Relaxed structures: AlAs/In0.375Al0.625P on GaAs(001)

Each layer is strained to the substrate's lattice, and an alloy is one quasirandom cell.

A superlattice of the two layers (Al39As24In9P24), relaxed in r2SCAN:
96
Lattice="7.9917 0 0 0 7.9917 0 0 0 33.7732" pbc="T T T"
Al 0 4.035 0.692
Al 3.996 4.035 0.724
Al 3.996 7.95 0.696
Al 0 7.951 0.685
As 1.99 4.02 2.123
As 6.002 4.02 2.123
As 1.995 7.966 2.111
As 5.997 7.966 2.111
Al 1.995 1.995 3.511
Al 5.996 1.995 3.511
Al 1.995 5.995 3.557
Al 5.997 5.995 3.557
As 0 1.997 4.94
As 3.996 1.997 4.936
As 0 5.995 4.972
As 3.996 5.994 4.968
Al 0 0.007 6.373
Al 3.996 0.006 6.373
Al 0 3.989 6.374
Al 3.996 3.989 6.373
As 1.996 0.002 7.791
As 5.995 0.002 7.791
As 1.998 3.994 7.795
As 5.994 3.994 7.795
Al 1.995 1.995 9.21
Al 5.996 1.995 9.21
Al 1.995 5.997 9.214
Al 5.996 5.997 9.214
As 0 1.996 10.632
As 3.996 1.989 10.619
As 0 5.996 10.644
As 3.996 6.003 10.631
Al 3.996 3.988 12.024
Al 0 0.008 12.063
Al 3.996 0.008 12.059
Al 0 3.988 12.057
As 2 0.016 13.485
As 5.992 0.016 13.485
As 2.016 3.98 13.455
As 5.975 3.98 13.455
Al 2.017 2.011 14.921
Al 5.975 2.011 14.921
Al 2.016 5.982 14.86
Al 5.975 5.982 14.86
As 0 5.902 16.217
As 0 2.087 16.307
As 3.996 5.999 16.296
As 3.996 1.993 16.387
Al 0 4.039 17.768
Al 3.996 4.038 17.758
Al 3.996 7.948 17.779
In 0 7.95 17.801
P 2.003 4.105 19.077
P 5.989 4.105 19.077
P 2.117 7.886 19.203
P 5.875 7.886 19.203
In 2.038 2.035 20.556
In 5.954 2.035 20.556
Al 2.032 5.958 20.57
Al 5.96 5.958 20.57
P 0 5.987 21.838
P 0 1.993 22.009
P 3.996 5.874 21.957
P 3.996 2.102 22.131
In 0 4.032 23.467
Al 3.996 4.026 23.466
In 0 7.945 23.465
In 3.996 7.948 23.465
P 2.109 4.009 24.899
P 5.883 4.009 24.899
P 1.999 7.985 25.017
P 5.993 7.985 25.017
Al 2.031 2.034 26.26
Al 5.96 2.034 26.26
Al 2.032 5.963 26.252
Al 5.96 5.963 26.252
P 0 2.116 27.529
P 0 5.873 27.479
P 3.996 5.992 27.606
P 3.996 2.003 27.653
Al 0 4.027 28.941
In 0 7.963 28.909
Al 3.996 4.027 28.957
Al 3.996 7.963 28.954
P 1.995 4.095 30.266
P 5.997 4.095 30.266
P 2.089 7.897 30.343
P 5.903 7.897 30.343
In 2.013 2.019 31.731
In 5.979 2.019 31.731
Al 2.012 5.977 31.723
Al 5.98 5.977 31.723
P 0 5.991 33.057
P 3.996 5.974 33.088
P 0 2 33.246
P 3.996 2.01 33.28
